Relaxed structures from a DFT study of these cases:
- solid Pd(C8H8F6NO2)2 (C8H8F6NO2 has SMILES COCCN=C(C=C([O-])C(F)(F)F)C(F)(F)F); molecular crystal, 2 formula units per primitive cell, an ordered model of a disordered crystal
- gaseous Pd(C8H8F6NO2)2 (C8H8F6NO2 has SMILES COCCN=C(C=C([O-])C(F)(F)F)C(F)(F)F); 2 formula units per primitive cell, an ordered model of a disordered crystal

They can include metastable forms, forms that only their symmetry keeps from distorting, and reference structures, such as a clean host or a free molecule. Many lattices were held, and may come from another functional.

The crystal (Pd(C8H8F6NO2)2), relaxed in rev-vdW-DF2 with the lattice free:
{"group": "P-1", "cell": {"a": 8.742, "b": 9.412, "c": 13.626, "alpha": 71.53, "beta": 86.2, "gamma": 80.64}, "sites": [["C", "2i", 0.021, 0.3125, 0.3245], ["C", "2i", 0.1041, 0.5644, 0.2882], ["C", "2i", 0.1351, 0.8223, 0.2879], ["C", "2i", 0.1457, 0.4167, 0.2887], ["C", "2i", 0.1908, 0.3323, 0.9943], ["C", "2i", 0.2078, 0.6718, 0.2696], ["C", "2i", 0.2409, 0.9829, 0.5563], ["C", "2i", 0.2687, 0.5882, 0.9662], ["C", "2i", 0.2764, 0.8597, 0.944], ["C", "2i", 0.2923, 0.4544, 0.9428], ["C", "2i", 0.3393, 0.7174, 0.9117], ["C", "2i", 0.3413, 0.3932, 0.5167], ["C", "2i", 0.4062, 0.3037, 0.6929], ["C", "2i", 0.4551, 0.9121, 0.6657], ["C", "2i", 0.4583, 0.7624, 0.2336], ["C", "2i", 0.4988, 0.134, 0.2215], ["F", "2i", 0.0188, 0.1726, 0.6894], ["F", "2i", 0.022, 0.7032, 0.5744], ["F", "2i", 0.0707, 0.1724, 0.3174], ["F", "2i", 0.0948, 0.3202, 0.923], ["F", "2i", 0.1, 0.3613, 0.0729], ["F", "2i", 0.1104, 0.6291, 0.7325], ["F", "2i", 0.1502, 0.9438, 0.2028], ["F", "2i", 0.1735, 0.83, 0.0245], ["F", "2i", 0.2022, 0.8438, 0.3689], ["F", "2i", 0.2026, 0.9742, 0.8661], ["F", "2i", 0.2777, 0.1939, 0.0335], ["F", "2i", 0.3938, 0.9138, 0.9763], ["H", "2i", 0.0154, 0.4018, 0.6911], ["H", "2i", 0.1141, 0.0107, 0.5572], ["H", "2i", 0.1813, 0.5995, 0.0246], ["H", "2i", 0.2419, 0.3292, 0.5314], ["H", "2i", 0.2753, 0.8833, 0.5289], ["H", "2i", 0.2905, 0.0803, 0.5025], ["H", "2i", 0.3, 0.5098, 0.5191], ["H", "2i", 0.3181, 0.2258, 0.7149], ["H", "2i", 0.3512, 0.4153, 0.699], ["H", "2i", 0.3718, 0.1496, 0.2182], ["H", "2i", 0.3917, 0.3995, 0.4396], ["H", "2i", 0.3962, 0.8624, 0.2509], ["H", "2i", 0.4545, 0.9578, 0.81], ["H", "2i", 0.4873, 0.9894, 0.3786], ["H", "2i", 0.4948, 0.8184, 0.6328], ["H", "2i", 0.4958, 0.201, 0.846], ["N", "2i", 0.3537, 0.6519, 0.24], ["N", "2i", 0.4483, 0.7231, 0.8399], ["O", "2i", 0.2772, 0.3502, 0.2654], ["O", "2i", 0.2914, 0.9514, 0.6593], ["O", "2i", 0.3888, 0.4133, 0.8777], ["O", "2i", 0.461, 0.3187, 0.5898], ["Pd", "2i", 0.45, 0.4649, 0.1986]]}

A free molecule (16 C, 12 F, 16 H, 2 N, 4 O and 1 Pd atoms), relaxed in rev-vdW-DF2:
51
pbc="F F F"
H 0.339 -4.566 -0.645
H -0.39 2.67 3.755
H 1.868 0.016 -4.391
H 1.227 1.247 -3.247
H 2.971 1.247 -3.684
H -1.762 3.923 -2.068
H -2.863 2.746 -2.865
H -1.13 2.333 -2.623
H 1.818 1.012 -0.938
H 3.575 0.919 -1.291
H -1.781 0.396 -1.372
H -3.53 0.778 -1.493
H 3.669 -1.385 -0.433
H 3.082 -0.25 0.805
H -3.678 1.073 0.945
H -3.104 -0.556 0.517
F -2.906 -3.287 -1.681
F -3.055 -3.827 0.443
F -1.907 -5.096 -0.932
F 2.987 1.314 3.677
F 2.897 2.957 2.222
F 1.854 3.135 4.148
F 3.348 -3.187 -1.785
F 3.678 -3.484 0.375
F 2.491 -4.916 -0.763
F -3.351 3.095 1.936
F -3.736 1.316 3.18
F -2.543 2.966 3.961
O 2.352 -0.325 -2.444
O -2.298 2.356 -0.886
O -1.314 -1.741 -0.037
O 1.289 0.811 1.562
C 0.276 -3.51 -0.406
C -0.317 1.972 2.928
C -0.978 -2.951 -0.328
C 0.943 1.629 2.496
C 1.486 -2.774 -0.302
C -1.519 1.56 2.292
N 1.59 -1.51 0.037
N -1.613 0.682 1.321
C 2.093 0.601 -3.491
C -2 2.858 -2.182
C -2.211 -3.807 -0.628
C 2.17 2.27 3.149
C 2.755 -3.589 -0.628
C -2.791 2.242 2.837
C 2.642 0.324 -1.215
C -2.607 0.97 -0.907
C 2.832 -0.743 -0.144
C -2.838 0.509 0.527
Pd -0.011 -0.425 0.698

A free molecule (16 C, 12 F, 16 H, 2 N, 4 O and 1 Pd atoms), relaxed in rev-vdW-DF2:
51
pbc="F F F"
H -4.762 0.007 -0.508
H 2.92 -3.242 0.805
H 2.642 1.304 -0.937
H 2.093 0.32 -2.326
H 2.507 2.056 -2.57
H 3.372 2.97 1.248
H 2.112 3.697 2.301
H 1.699 3.203 0.619
H 0.284 1.911 -3.549
H -1.008 2.313 -2.375
H 0 1.731 1.454
H 0.382 2.177 3.152
H -1.345 0.162 -3.707
H 0.044 -0.541 -2.862
H 1.045 -0.133 3.662
H -0.639 -0.042 3.092
F -3.835 1.365 2.751
F -3.994 -0.816 2.946
F -5.43 0.279 1.699
F 1.528 -3.864 -2.489
F 3 -2.248 -2.692
F 3.4 -3.938 -1.346
F -3.408 -0.717 -3.809
F -4.999 0.266 -2.688
F -3.316 1.451 -3.423
F 1.604 -2.272 4.074
F 3.308 -3.032 2.946
F 3.19 -0.898 3.399
O 0.732 1.712 -1.519
O 2.015 1.632 1.966
O -1.943 0.015 1.27
O 0.824 -1.54 -1.145
C -3.684 -0.032 -0.395
C 2.135 -2.516 0.625
C -3.171 0.046 0.883
C 1.733 -2.327 -0.677
C -2.884 -0.019 -1.567
C 1.671 -1.748 1.728
N -1.579 -0.176 -1.607
N 0.678 -0.892 1.701
C 2.064 1.323 -1.87
C 2.306 2.949 1.509
C -4.124 0.22 2.069
C 2.425 -3.107 -1.798
C -3.656 0.244 -2.872
C 2.449 -1.982 3.039
C -0.191 1.608 -2.595
C 0.647 1.489 2.32
C -0.769 0.19 -2.773
C 0.412 0.059 2.79
Pd -0.486 -0.618 0.053
